Relaxed structures from a DFT study of interstitial N at the coincidence interface of tetragonal MoSi2(110) with N-terminated wurtzite AlN(000-1)

They can include metastable forms and reference structures, such as a clean host or a free molecule. Learned potentials proposed many of the starting structures, and made any amorphous part.

A slab (Al36Mo27N37Si54, net moment 6.1 μB), relaxed in r2SCAN with the first 30 atoms held:
154
Lattice="9.0347 0 0 4.4959 7.8367 0 0 0 37.78" pbc="T T F"
N 1.298 1.207 13.974
N 8.833 3.816 14.021
N 7.306 6.453 14.024
N 4.281 1.218 14.091
N 7.326 1.229 14.098
N 2.79 3.796 14.084
N 5.795 3.817 14.109
N 4.314 6.432 14.093
N 10.301 6.428 14.138
Al 2.757 0.34 14.695
Al 8.858 0.356 14.735
Al 10.304 2.911 14.682
Al 5.811 0.359 14.801
Al 4.296 2.95 14.805
Al 7.338 2.995 14.759
Al 8.756 5.531 14.757
Al 5.85 5.563 14.759
Al 11.84 5.551 14.793
Si 12.154 7.495 17.202
Mo 0.936 0.997 17.265
Si 7.702 2.291 17.278
Si 9.954 3.616 17.256
Mo 7.682 4.904 17.3
Si 5.426 6.222 17.276
Si 9.951 6.218 17.268
Si 7.698 7.517 17.259
Mo 5.437 1.001 17.413
Si 3.211 2.314 17.371
Si 5.39 3.575 17.36
Mo 3.178 4.898 17.41
N 5.815 0.337 6.499
N 10.325 2.952 6.505
N 5.798 5.563 6.502
N 4.301 2.95 6.749
N 11.822 5.565 6.749
N 2.804 0.339 6.754
N 8.824 0.337 6.755
N 7.311 2.95 6.75
N 8.813 5.565 6.752
Al 4.383 1.169 7.102
Al 7.246 1.169 7.107
Al 1.295 1.293 7.095
Al 2.726 3.784 7.099
Al 8.888 3.782 7.097
Al 5.806 3.906 7.101
Al 4.364 6.392 7.106
Al 7.233 6.392 7.099
Al 10.318 6.52 7.108
N 1.294 1.206 9.038
N 4.314 1.214 9.042
N 7.317 1.212 9.046
N 2.803 3.83 9.041
N 5.807 3.82 9.04
N 8.812 3.826 9.038
N 4.29 6.432 9.046
N 7.308 6.433 9.039
N 10.322 6.437 9.047
Al 2.809 0.339 9.621
Al 8.819 0.335 9.634
Al 4.303 2.952 9.643
Al 7.31 2.951 9.641
Al 10.327 2.956 9.615
Al 5.799 5.561 9.637
Al 8.817 5.567 9.637
Al 5.815 0.338 9.658
Al 11.822 5.565 9.658
N 2.812 0.34 11.526
N 8.813 0.332 11.546
N 10.33 2.957 11.522
N 8.819 5.568 11.546
N 5.814 0.336 11.581
N 4.303 2.951 11.559
N 7.306 2.951 11.557
N 5.797 5.557 11.553
N 11.819 5.565 11.582
Al 1.296 1.209 12.087
Al 8.822 3.825 12.129
Al 7.309 6.438 12.132
Al 4.303 1.213 12.172
Al 7.32 1.215 12.183
Al 2.796 3.818 12.166
Al 5.803 3.821 12.177
Al 4.298 6.434 12.18
Al 10.311 6.432 12.21
Si 4.323 0.34 19.538
Si 8.851 0.348 19.478
Si 2.034 1.633 19.532
Si 6.561 1.637 19.538
Mo 8.826 2.95 19.545
Si 6.575 4.263 19.534
Si 11.088 4.262 19.536
Si 4.292 5.558 19.536
Si 8.802 5.553 19.5
Mo 6.556 6.868 19.546
Mo 4.305 2.947 19.615
Mo 11.077 6.871 19.57
Mo 0.922 0.989 21.813
Mo 5.442 0.99 21.833
Si 3.187 2.3 21.81
Si 7.711 2.302 21.794
Si 5.43 3.6 21.816
Si 9.94 3.598 21.797
Mo 3.176 4.911 21.83
Mo 7.695 4.91 21.821
Si 5.443 6.225 21.799
Si 9.959 6.223 21.795
Si 7.671 7.511 21.803
Si 12.189 7.514 21.792
Si 4.325 0.341 24.077
Si 8.841 0.338 24.059
Si 2.04 1.632 24.054
Si 6.557 1.634 24.061
Mo 8.831 2.945 24.079
Mo 4.308 2.956 24.085
Si 6.584 4.269 24.072
Si 11.093 4.265 24.056
Si 4.294 5.562 24.068
Si 8.809 5.559 24.072
Mo 6.555 6.872 24.087
Mo 11.073 6.864 24.087
Mo 0.923 0.97 26.339
Mo 5.442 0.985 26.343
Si 3.183 2.296 26.305
Si 7.701 2.299 26.312
Si 5.441 3.602 26.309
Si 9.947 3.608 26.311
Mo 7.683 4.926 26.342
Si 12.19 7.514 26.33
Mo 3.182 4.914 26.361
Si 5.454 6.219 26.368
Si 9.949 6.222 26.367
Si 7.666 7.51 26.381
Si 2.027 1.681 28.541
Mo 4.277 2.925 28.533
Mo 8.866 2.981 28.462
Si 4.365 0.265 28.608
Si 8.827 0.455 28.573
Si 6.537 1.751 28.593
Si 6.649 4.204 28.623
Si 11.028 4.306 28.573
Si 4.352 5.432 28.55
Mo 11.072 6.941 28.61
Si 8.797 5.561 28.701
Mo 6.552 6.837 28.685
Mo 4.124 6.726 30.55
Si 3.403 1.097 30.6
Mo 0.887 1.305 30.734
Mo 3.257 3.679 30.671
Si 7.273 1.076 30.774
Si 5.746 4.794 30.796
Si 10.823 5.636 30.8
Si 9.513 3.72 30.864
N 11.056 7.323 30.913
Si 6.564 6.937 31.37

A slab (Al36Mo27N37Si54, net moment 6.1 μB), relaxed in r2SCAN with the first 30 atoms held:
154
Lattice="9.0347 0 0 4.4959 7.8367 0 0 0 37.78" pbc="T T F"
N 1.298 1.207 13.974
N 8.833 3.816 14.021
N 7.306 6.453 14.024
N 4.281 1.218 14.091
N 7.326 1.229 14.098
N 2.79 3.796 14.084
N 5.795 3.817 14.109
N 4.314 6.432 14.093
N 10.301 6.428 14.138
Al 2.757 0.34 14.695
Al 8.858 0.356 14.735
Al 10.304 2.911 14.682
Al 5.811 0.359 14.801
Al 4.296 2.95 14.805
Al 7.338 2.995 14.759
Al 8.756 5.531 14.757
Al 5.85 5.563 14.759
Al 11.84 5.551 14.793
Si 12.154 7.495 17.202
Mo 0.936 0.997 17.265
Si 7.702 2.291 17.278
Si 9.954 3.616 17.256
Mo 7.682 4.904 17.3
Si 5.426 6.222 17.276
Si 9.951 6.218 17.268
Si 7.698 7.517 17.259
Mo 5.437 1.001 17.413
Si 3.211 2.314 17.371
Si 5.39 3.575 17.36
Mo 3.178 4.898 17.41
N 5.815 0.337 6.5
N 10.325 2.952 6.506
N 5.798 5.563 6.502
N 4.301 2.95 6.748
N 11.822 5.565 6.749
N 2.804 0.339 6.754
N 8.823 0.337 6.755
N 7.311 2.95 6.75
N 8.813 5.565 6.752
Al 4.383 1.169 7.102
Al 7.246 1.169 7.107
Al 1.295 1.292 7.096
Al 2.726 3.784 7.1
Al 8.888 3.782 7.097
Al 5.806 3.906 7.101
Al 4.364 6.392 7.105
Al 7.233 6.392 7.099
Al 10.318 6.519 7.108
N 1.294 1.206 9.038
N 4.314 1.214 9.042
N 7.317 1.212 9.047
N 2.803 3.83 9.041
N 5.807 3.82 9.04
N 8.812 3.826 9.039
N 4.29 6.432 9.046
N 7.308 6.433 9.039
N 10.322 6.437 9.047
Al 2.809 0.339 9.621
Al 8.819 0.335 9.634
Al 4.303 2.952 9.643
Al 7.31 2.951 9.641
Al 10.327 2.956 9.615
Al 5.799 5.561 9.637
Al 8.817 5.567 9.637
Al 5.815 0.338 9.658
Al 11.822 5.565 9.658
N 2.812 0.34 11.526
N 8.813 0.332 11.546
N 10.33 2.957 11.522
N 8.819 5.568 11.546
N 5.814 0.336 11.581
N 4.303 2.951 11.559
N 7.306 2.951 11.557
N 5.797 5.557 11.554
N 11.819 5.565 11.582
Al 1.296 1.209 12.087
Al 8.822 3.825 12.129
Al 7.309 6.438 12.132
Al 4.303 1.213 12.172
Al 7.32 1.215 12.183
Al 2.796 3.818 12.166
Al 5.803 3.821 12.177
Al 4.298 6.434 12.18
Al 10.311 6.432 12.21
Si 4.323 0.34 19.537
Si 8.851 0.348 19.477
Si 2.034 1.633 19.531
Si 6.562 1.637 19.537
Mo 8.826 2.949 19.546
Si 6.576 4.264 19.534
Si 11.087 4.262 19.535
Si 4.291 5.558 19.535
Si 8.802 5.553 19.501
Mo 6.556 6.869 19.546
Mo 4.304 2.948 19.615
Mo 11.077 6.87 19.572
Mo 0.922 0.989 21.813
Mo 5.442 0.991 21.832
Si 3.188 2.301 21.808
Si 7.71 2.302 21.797
Si 5.432 3.601 21.813
Si 9.939 3.598 21.797
Mo 3.175 4.909 21.832
Mo 7.695 4.91 21.821
Si 5.442 6.224 21.798
Si 9.957 6.223 21.797
Si 7.672 7.511 21.803
Si 12.187 7.513 21.791
Si 2.038 1.632 24.047
Si 4.33 0.341 24.075
Si 8.833 0.335 24.051
Si 6.558 1.631 24.068
Mo 4.316 2.95 24.08
Mo 8.826 2.944 24.083
Si 6.584 4.269 24.076
Si 11.092 4.267 24.06
Si 4.293 5.561 24.067
Si 8.807 5.557 24.08
Mo 6.556 6.873 24.086
Mo 11.068 6.868 24.085
Mo 0.906 0.979 26.327
Si 3.203 2.317 26.269
Si 7.698 2.317 26.319
Si 5.434 3.608 26.332
Si 9.942 3.602 26.316
Mo 3.179 4.92 26.321
Si 7.677 7.502 26.348
Si 12.182 7.508 26.347
Mo 5.447 0.987 26.365
Mo 7.691 4.915 26.364
Si 5.445 6.212 26.356
Si 9.961 6.21 26.387
Si 2.116 1.592 28.34
Mo 4.236 2.925 28.509
Si 8.788 0.401 28.559
Mo 8.804 2.98 28.575
Si 11.08 4.21 28.551
Si 4.329 5.481 28.596
Mo 11.124 6.784 28.608
Mo 6.574 6.867 28.645
Si 4.385 0.265 28.663
Si 6.567 1.664 28.662
Si 6.6 4.244 28.658
Si 8.831 5.575 28.718
N 5.219 1.422 29.865
Mo 1.854 1.692 30.66
Si 8.443 1.683 30.735
Mo 3.273 4.47 30.728
Mo 4.266 7.052 30.666
Si 9.831 4.006 30.802
Si 5.871 5.052 30.84
Si 4.211 2.23 31.059
Si 10.743 6.342 31.082
Si 6.767 7.182 31.214

A slab (Al36Mo27N37Si54, net moment 6.7 μB), relaxed in r2SCAN with the first 30 atoms held:
154
Lattice="9.0347 0 0 4.4959 7.8367 0 0 0 37.78" pbc="T T F"
N 1.298 1.207 13.974
N 8.833 3.816 14.021
N 7.306 6.453 14.024
N 4.281 1.218 14.091
N 7.326 1.229 14.098
N 2.79 3.796 14.084
N 5.795 3.817 14.109
N 4.314 6.432 14.093
N 10.301 6.428 14.138
Al 2.757 0.34 14.695
Al 8.858 0.356 14.735
Al 10.304 2.911 14.682
Al 5.811 0.359 14.801
Al 4.296 2.95 14.805
Al 7.338 2.995 14.759
Al 8.756 5.531 14.757
Al 5.85 5.563 14.759
Al 11.84 5.551 14.793
Si 12.154 7.495 17.202
Mo 0.936 0.997 17.265
Si 7.702 2.291 17.278
Si 9.954 3.616 17.256
Mo 7.682 4.904 17.3
Si 5.426 6.222 17.276
Si 9.951 6.218 17.268
Si 7.698 7.517 17.259
Mo 5.437 1.001 17.413
Si 3.211 2.314 17.371
Si 5.39 3.575 17.36
Mo 3.178 4.898 17.41
N 5.815 0.337 6.499
N 10.325 2.952 6.505
N 5.798 5.564 6.502
N 4.301 2.95 6.749
N 11.822 5.565 6.749
N 2.804 0.339 6.754
N 8.824 0.337 6.755
N 7.311 2.95 6.75
N 8.813 5.565 6.752
Al 4.383 1.169 7.102
Al 7.246 1.169 7.107
Al 1.295 1.293 7.096
Al 2.726 3.784 7.1
Al 8.888 3.782 7.097
Al 5.806 3.906 7.101
Al 4.364 6.392 7.106
Al 7.234 6.392 7.099
Al 10.318 6.52 7.108
N 1.294 1.206 9.038
N 4.314 1.214 9.042
N 7.317 1.212 9.046
N 2.803 3.83 9.041
N 5.807 3.821 9.04
N 8.812 3.826 9.039
N 4.29 6.432 9.046
N 7.308 6.433 9.039
N 10.322 6.437 9.047
Al 2.809 0.339 9.621
Al 8.82 0.335 9.634
Al 4.304 2.952 9.643
Al 7.31 2.951 9.641
Al 10.327 2.956 9.615
Al 5.799 5.561 9.637
Al 8.817 5.567 9.637
Al 5.815 0.338 9.658
Al 11.822 5.565 9.658
N 2.812 0.34 11.526
N 8.813 0.332 11.546
N 10.33 2.957 11.522
N 8.819 5.568 11.546
N 5.814 0.336 11.581
N 4.303 2.951 11.559
N 7.306 2.951 11.557
N 5.797 5.558 11.554
N 11.819 5.566 11.582
Al 1.296 1.209 12.087
Al 8.822 3.825 12.129
Al 7.309 6.438 12.132
Al 4.303 1.213 12.171
Al 7.32 1.215 12.183
Al 2.796 3.818 12.166
Al 5.803 3.821 12.177
Al 4.298 6.434 12.18
Al 10.311 6.432 12.21
Si 4.323 0.341 19.539
Si 8.851 0.348 19.48
Si 2.035 1.634 19.533
Si 6.562 1.639 19.539
Mo 8.826 2.95 19.543
Si 6.574 4.263 19.536
Si 11.087 4.262 19.537
Si 4.292 5.558 19.537
Si 8.803 5.553 19.502
Mo 6.556 6.869 19.543
Mo 4.305 2.948 19.614
Mo 11.078 6.871 19.567
Mo 0.923 0.99 21.808
Mo 5.443 0.99 21.828
Si 3.187 2.301 21.814
Si 7.71 2.303 21.797
Si 5.43 3.601 21.819
Si 9.939 3.598 21.799
Mo 3.174 4.911 21.827
Mo 7.694 4.911 21.815
Si 5.442 6.225 21.8
Si 9.957 6.222 21.797
Si 7.672 7.513 21.803
Si 12.19 7.515 21.791
Si 4.326 0.343 24.071
Si 8.841 0.341 24.06
Si 2.04 1.636 24.063
Si 6.558 1.636 24.069
Mo 8.828 2.946 24.07
Mo 4.309 2.957 24.079
Si 6.583 4.269 24.074
Si 11.089 4.263 24.062
Si 4.292 5.559 24.068
Si 8.806 5.557 24.081
Mo 6.554 6.872 24.076
Mo 11.072 6.864 24.078
Mo 0.924 0.988 26.327
Mo 5.445 0.989 26.332
Si 3.189 2.297 26.317
Si 7.7 2.3 26.323
Si 5.451 3.604 26.327
Si 9.934 3.591 26.328
Mo 3.183 4.905 26.349
Mo 7.695 4.917 26.335
Si 5.454 6.218 26.347
Si 9.946 6.224 26.349
Si 12.194 7.517 26.324
Si 7.679 7.521 26.363
Mo 4.273 2.934 28.545
Mo 8.817 2.958 28.52
Si 10.985 4.337 28.534
Si 4.403 5.446 28.54
Si 8.843 0.366 28.569
Si 2.071 1.663 28.554
Si 6.51 1.727 28.579
Mo 6.559 6.883 28.586
Mo 11.097 6.889 28.552
Si 4.373 0.263 28.67
Si 8.774 5.565 28.703
Si 6.631 4.231 28.801
Si 7.478 1.016 30.612
Mo 1.005 1.285 30.721
Mo 3.092 3.489 30.661
Mo 4.175 6.576 30.666
Si 3.56 1.058 30.797
Si 9.582 3.727 30.839
Si 10.88 5.733 30.762
Si 5.421 4.169 30.98
Si 6.696 6.912 31.088
N 5.713 5.672 31.8

A slab (Al36Mo27N37Si54, net moment 6.1 μB), relaxed in r2SCAN with the first 30 atoms held:
154
Lattice="9.0347 0 0 4.4959 7.8367 0 0 0 37.78" pbc="T T F"
N 1.298 1.207 13.974
N 8.833 3.816 14.021
N 7.306 6.453 14.024
N 4.281 1.218 14.091
N 7.326 1.229 14.098
N 2.79 3.796 14.084
N 5.795 3.817 14.109
N 4.314 6.432 14.093
N 10.301 6.428 14.138
Al 2.757 0.34 14.695
Al 8.858 0.356 14.735
Al 10.304 2.911 14.682
Al 5.811 0.359 14.801
Al 4.296 2.95 14.805
Al 7.338 2.995 14.759
Al 8.756 5.531 14.757
Al 5.85 5.563 14.759
Al 11.84 5.551 14.793
Si 12.154 7.495 17.202
Mo 0.936 0.997 17.265
Si 7.702 2.291 17.278
Si 9.954 3.616 17.256
Mo 7.682 4.904 17.3
Si 5.426 6.222 17.276
Si 9.951 6.218 17.268
Si 7.698 7.517 17.259
Mo 5.437 1.001 17.413
Si 3.211 2.314 17.371
Si 5.39 3.575 17.36
Mo 3.178 4.898 17.41
N 5.815 0.337 6.499
N 10.325 2.952 6.505
N 5.798 5.563 6.502
N 4.301 2.95 6.748
N 11.822 5.565 6.749
N 2.804 0.339 6.754
N 8.824 0.337 6.755
N 7.311 2.95 6.75
N 8.813 5.565 6.752
Al 4.383 1.169 7.102
Al 7.246 1.169 7.107
Al 1.295 1.293 7.095
Al 2.726 3.784 7.099
Al 8.888 3.782 7.097
Al 5.806 3.906 7.101
Al 4.364 6.392 7.105
Al 7.233 6.392 7.099
Al 10.318 6.519 7.108
N 1.294 1.206 9.038
N 4.314 1.214 9.041
N 7.317 1.212 9.046
N 2.803 3.83 9.041
N 5.807 3.82 9.04
N 8.812 3.826 9.038
N 4.29 6.432 9.046
N 7.308 6.433 9.039
N 10.322 6.437 9.047
Al 2.809 0.339 9.621
Al 8.819 0.335 9.634
Al 4.303 2.952 9.643
Al 7.31 2.951 9.641
Al 10.327 2.956 9.615
Al 5.799 5.561 9.637
Al 8.817 5.567 9.637
Al 5.815 0.338 9.658
Al 11.822 5.565 9.658
N 2.812 0.34 11.526
N 8.813 0.332 11.546
N 10.33 2.957 11.522
N 8.819 5.568 11.546
N 5.814 0.336 11.581
N 4.303 2.951 11.559
N 7.306 2.951 11.557
N 5.797 5.557 11.553
N 11.819 5.565 11.581
Al 1.296 1.209 12.088
Al 8.822 3.824 12.129
Al 7.309 6.438 12.132
Al 4.303 1.213 12.171
Al 7.32 1.215 12.182
Al 2.796 3.818 12.166
Al 5.803 3.821 12.177
Al 4.298 6.434 12.18
Al 10.311 6.432 12.21
Si 4.323 0.341 19.538
Si 8.851 0.348 19.477
Si 2.034 1.633 19.531
Si 6.561 1.637 19.538
Mo 8.826 2.949 19.546
Si 6.575 4.263 19.534
Si 11.087 4.262 19.534
Si 4.292 5.558 19.535
Si 8.803 5.553 19.5
Mo 6.557 6.87 19.547
Mo 4.304 2.948 19.616
Mo 11.077 6.871 19.571
Mo 0.922 0.989 21.817
Mo 5.442 0.991 21.834
Si 3.187 2.3 21.811
Si 7.708 2.301 21.792
Si 5.43 3.599 21.817
Si 9.938 3.598 21.793
Mo 3.175 4.91 21.828
Mo 7.694 4.911 21.818
Si 5.444 6.226 21.795
Si 9.959 6.224 21.797
Si 7.674 7.513 21.803
Si 12.189 7.515 21.793
Si 11.092 4.267 24.049
Si 4.327 0.343 24.084
Si 8.839 0.339 24.064
Si 2.039 1.632 24.057
Si 6.553 1.631 24.076
Mo 4.308 2.956 24.088
Mo 8.818 2.95 24.075
Si 6.579 4.27 24.068
Si 4.299 5.566 24.054
Si 8.804 5.559 24.071
Mo 6.561 6.869 24.085
Mo 11.073 6.865 24.086
Mo 0.919 0.98 26.321
Si 3.19 2.297 26.317
Si 7.7 2.292 26.33
Si 5.437 3.584 26.32
Si 9.929 3.583 26.268
Mo 3.192 4.921 26.326
Si 5.447 6.229 26.347
Si 9.952 6.235 26.348
Mo 5.442 0.986 26.363
Mo 7.687 4.913 26.364
Si 7.668 7.527 26.388
Si 12.184 7.525 26.355
Si 11.017 4.309 28.34
Mo 8.897 2.976 28.509
Si 8.803 0.419 28.595
Si 2.054 1.69 28.551
Mo 4.33 2.92 28.573
Si 4.345 5.499 28.558
Mo 11.055 6.87 28.644
Mo 6.505 6.953 28.608
Si 4.302 0.326 28.721
Si 6.533 1.656 28.658
Si 6.567 4.236 28.661
Si 8.748 5.637 28.662
N 7.915 4.479 29.864
Mo 0.821 1.429 30.726
Si 4.694 4.215 30.732
Mo 11.28 4.203 30.659
Mo 4.33 6.683 30.665
Si 7.258 0.845 30.842
Si 3.303 1.888 30.804
Si 8.922 3.671 31.059
Si 6.885 7.395 31.085
Si 10.864 6.55 31.214

A slab (Al36Mo27N36Si54, net moment 6.1 μB), relaxed in r2SCAN with the first 30 atoms held:
153
Lattice="9.0347 0 0 4.4959 7.8367 0 0 0 37.78" pbc="T T F"
N 1.298 1.207 13.974
N 8.833 3.816 14.021
N 7.306 6.453 14.024
N 4.281 1.218 14.091
N 7.326 1.229 14.098
N 2.79 3.796 14.084
N 5.795 3.817 14.109
N 4.314 6.432 14.093
N 10.301 6.428 14.138
Al 2.757 0.34 14.695
Al 8.858 0.356 14.735
Al 10.304 2.911 14.682
Al 5.811 0.359 14.801
Al 4.296 2.95 14.805
Al 7.338 2.995 14.759
Al 8.756 5.531 14.757
Al 5.85 5.563 14.759
Al 11.84 5.551 14.793
Si 12.154 7.495 17.202
Mo 0.936 0.997 17.265
Si 7.702 2.291 17.278
Si 9.954 3.616 17.256
Mo 7.682 4.904 17.3
Si 5.426 6.222 17.276
Si 9.951 6.218 17.268
Si 7.698 7.517 17.259
Mo 5.437 1.001 17.413
Si 3.211 2.314 17.371
Si 5.39 3.575 17.36
Mo 3.178 4.898 17.41
N 5.815 0.337 6.5
N 10.325 2.952 6.506
N 5.798 5.564 6.503
N 4.301 2.95 6.749
N 11.822 5.565 6.749
N 2.804 0.339 6.754
N 8.823 0.337 6.755
N 7.311 2.95 6.75
N 8.813 5.565 6.752
Al 4.383 1.169 7.102
Al 7.246 1.169 7.107
Al 1.295 1.293 7.096
Al 2.726 3.784 7.1
Al 8.888 3.782 7.097
Al 5.806 3.906 7.101
Al 4.364 6.392 7.106
Al 7.233 6.392 7.099
Al 10.318 6.52 7.108
N 1.294 1.206 9.039
N 4.314 1.214 9.042
N 7.317 1.212 9.047
N 2.803 3.83 9.041
N 5.807 3.821 9.041
N 8.812 3.826 9.039
N 4.29 6.433 9.046
N 7.308 6.433 9.04
N 10.322 6.437 9.048
Al 2.809 0.339 9.621
Al 8.819 0.335 9.634
Al 4.303 2.952 9.643
Al 7.31 2.951 9.641
Al 10.327 2.956 9.615
Al 5.799 5.561 9.638
Al 8.817 5.567 9.637
Al 5.815 0.338 9.658
Al 11.822 5.565 9.658
N 2.812 0.34 11.526
N 8.813 0.332 11.546
N 10.33 2.957 11.522
N 8.819 5.568 11.546
N 5.814 0.336 11.581
N 4.303 2.951 11.559
N 7.306 2.951 11.557
N 5.797 5.557 11.554
N 11.819 5.565 11.582
Al 1.296 1.209 12.087
Al 8.822 3.825 12.13
Al 7.309 6.438 12.132
Al 4.303 1.213 12.171
Al 7.32 1.215 12.183
Al 2.796 3.818 12.166
Al 5.803 3.821 12.177
Al 4.298 6.434 12.18
Al 10.311 6.432 12.21
Si 4.323 0.341 19.538
Si 8.852 0.349 19.479
Si 2.034 1.633 19.533
Si 6.562 1.638 19.538
Mo 8.826 2.95 19.544
Si 6.575 4.264 19.534
Si 11.087 4.262 19.535
Si 4.292 5.559 19.535
Si 8.803 5.554 19.501
Mo 6.557 6.87 19.544
Mo 4.304 2.948 19.616
Mo 11.078 6.871 19.57
Mo 0.922 0.99 21.812
Mo 5.443 0.991 21.832
Si 3.188 2.301 21.813
Si 7.71 2.302 21.794
Si 5.431 3.6 21.817
Si 9.937 3.597 21.798
Mo 3.175 4.912 21.827
Mo 7.694 4.912 21.817
Si 5.444 6.228 21.794
Si 9.96 6.225 21.794
Si 7.673 7.514 21.805
Si 12.19 7.517 21.795
Si 4.33 0.346 24.083
Si 8.84 0.343 24.07
Si 2.038 1.634 24.057
Si 6.556 1.636 24.074
Mo 8.824 2.943 24.074
Mo 4.309 2.955 24.084
Si 6.58 4.268 24.071
Si 11.093 4.268 24.053
Si 4.298 5.566 24.05
Si 8.806 5.561 24.062
Mo 6.557 6.879 24.083
Mo 11.075 6.868 24.085
Si 3.186 2.295 26.317
Si 5.438 3.597 26.334
Si 9.913 3.594 26.272
Mo 3.196 4.906 26.32
Mo 7.685 4.915 26.321
Si 5.445 6.224 26.345
Mo 0.914 0.986 26.353
Mo 5.437 0.999 26.357
Si 7.691 2.304 26.364
Si 9.946 6.228 26.358
Si 7.673 7.521 26.364
Si 12.182 7.527 26.356
Si 11.016 4.273 28.323
Si 4.342 0.314 28.625
Si 8.801 0.413 28.616
Si 2.057 1.625 28.583
Mo 4.274 2.943 28.606
Mo 8.849 2.994 28.553
Si 6.62 4.268 28.604
Si 4.355 5.503 28.563
Mo 6.554 6.853 28.611
Mo 11.043 6.876 28.582
Si 6.512 1.702 28.722
Si 8.762 5.597 28.662
Mo 10.905 4.372 30.652
Mo 4.118 6.695 30.675
Mo 0.969 1.232 30.765
Si 3.217 2.176 30.786
Si 4.402 4.272 30.771
Si 7.316 1.081 30.886
Si 8.662 3.294 31.064
Si 10.636 6.792 31.115
Si 6.624 6.87 31.077

A slab (Al36Mo27N37Si54, net moment 6.1 μB), relaxed in r2SCAN with the first 30 atoms held:
154
Lattice="9.0347 0 0 4.4959 7.8367 0 0 0 37.78" pbc="T T F"
N 1.298 1.207 13.974
N 8.833 3.816 14.021
N 7.306 6.453 14.024
N 4.281 1.218 14.091
N 7.326 1.229 14.098
N 2.79 3.796 14.084
N 5.795 3.817 14.109
N 4.314 6.432 14.093
N 10.301 6.428 14.138
Al 2.757 0.34 14.695
Al 8.858 0.356 14.735
Al 10.304 2.911 14.682
Al 5.811 0.359 14.801
Al 4.296 2.95 14.805
Al 7.338 2.995 14.759
Al 8.756 5.531 14.757
Al 5.85 5.563 14.759
Al 11.84 5.551 14.793
Si 12.154 7.495 17.202
Mo 0.936 0.997 17.265
Si 7.702 2.291 17.278
Si 9.954 3.616 17.256
Mo 7.682 4.904 17.3
Si 5.426 6.222 17.276
Si 9.951 6.218 17.268
Si 7.698 7.517 17.259
Mo 5.437 1.001 17.413
Si 3.211 2.314 17.371
Si 5.39 3.575 17.36
Mo 3.178 4.898 17.41
N 5.815 0.337 6.499
N 10.325 2.952 6.505
N 5.798 5.564 6.502
N 4.301 2.95 6.748
N 7.311 2.95 6.75
N 11.822 5.565 6.749
N 2.804 0.339 6.754
N 8.824 0.337 6.755
N 8.813 5.565 6.752
Al 4.383 1.169 7.102
Al 7.246 1.169 7.107
Al 1.295 1.293 7.095
Al 2.726 3.784 7.099
Al 8.888 3.782 7.097
Al 5.806 3.906 7.101
Al 4.364 6.392 7.105
Al 7.234 6.392 7.099
Al 10.318 6.52 7.108
N 1.294 1.206 9.038
N 4.314 1.214 9.041
N 7.317 1.212 9.046
N 2.803 3.83 9.041
N 5.807 3.821 9.04
N 8.812 3.826 9.038
N 4.29 6.433 9.046
N 7.308 6.433 9.039
N 10.322 6.437 9.047
Al 2.809 0.339 9.621
Al 8.82 0.335 9.634
Al 4.304 2.952 9.643
Al 7.31 2.951 9.641
Al 10.328 2.956 9.615
Al 5.799 5.561 9.637
Al 8.817 5.567 9.637
Al 5.815 0.338 9.658
Al 11.822 5.565 9.658
N 2.812 0.34 11.526
N 8.813 0.332 11.546
N 10.33 2.957 11.522
N 8.82 5.568 11.546
N 5.814 0.336 11.581
N 4.303 2.951 11.559
N 7.306 2.951 11.557
N 5.797 5.558 11.553
N 11.819 5.566 11.581
Al 1.296 1.209 12.087
Al 8.822 3.825 12.129
Al 7.309 6.438 12.132
Al 4.303 1.213 12.171
Al 7.32 1.215 12.182
Al 2.796 3.818 12.166
Al 5.803 3.821 12.177
Al 4.298 6.434 12.18
Al 10.311 6.432 12.21
Si 4.321 0.343 19.539
Si 8.849 0.351 19.48
Si 2.034 1.636 19.533
Si 6.56 1.641 19.54
Mo 8.824 2.953 19.542
Si 6.573 4.266 19.536
Si 11.085 4.264 19.537
Si 4.291 5.561 19.537
Si 8.801 5.556 19.503
Mo 6.555 6.872 19.542
Mo 4.303 2.951 19.613
Mo 11.075 6.873 19.567
Mo 0.92 0.994 21.806
Mo 5.44 0.995 21.829
Si 3.183 2.304 21.811
Si 7.706 2.306 21.798
Si 5.429 3.605 21.817
Si 9.937 3.603 21.8
Mo 3.172 4.915 21.825
Mo 7.692 4.915 21.815
Si 5.44 6.23 21.799
Si 9.955 6.227 21.798
Si 7.671 7.517 21.807
Si 12.186 7.519 21.796
Si 4.327 0.344 24.085
Si 8.838 0.345 24.059
Si 2.039 1.638 24.057
Si 6.552 1.636 24.077
Mo 8.825 2.949 24.07
Mo 4.307 2.955 24.071
Si 6.581 4.274 24.078
Si 11.088 4.271 24.063
Si 4.293 5.567 24.061
Si 8.806 5.565 24.075
Mo 6.553 6.882 24.075
Mo 11.07 6.869 24.076
Mo 0.92 0.994 26.331
Si 3.194 2.296 26.307
Si 7.696 2.305 26.328
Si 5.436 3.606 26.305
Si 9.927 3.61 26.307
Mo 3.176 4.924 26.318
Mo 7.667 4.917 26.322
Si 12.199 7.525 26.329
Mo 5.446 0.973 26.353
Si 5.441 6.225 26.361
Si 9.935 6.221 26.395
Si 7.666 7.502 26.38
Si 2.081 1.653 28.516
Mo 4.303 2.905 28.464
Mo 8.832 3.017 28.526
Si 11.037 4.268 28.48
Si 8.841 0.452 28.577
Si 6.544 1.729 28.632
Si 6.59 4.217 28.627
Si 4.304 5.435 28.593
Mo 11.168 6.837 28.553
Mo 6.492 6.859 28.643
Si 4.302 0.341 28.768
Si 8.755 5.621 28.819
N 9.477 6.954 29.968
Si 7.705 1.469 30.691
Si 3.569 2.032 30.676
Mo 3.041 4.416 30.701
Mo 4.166 6.88 30.665
Mo 1.188 1.455 30.763
Si 9.629 3.879 30.799
Si 5.76 4.871 30.83
Si 10.759 6.524 31.092
Si 6.588 7.037 31.263
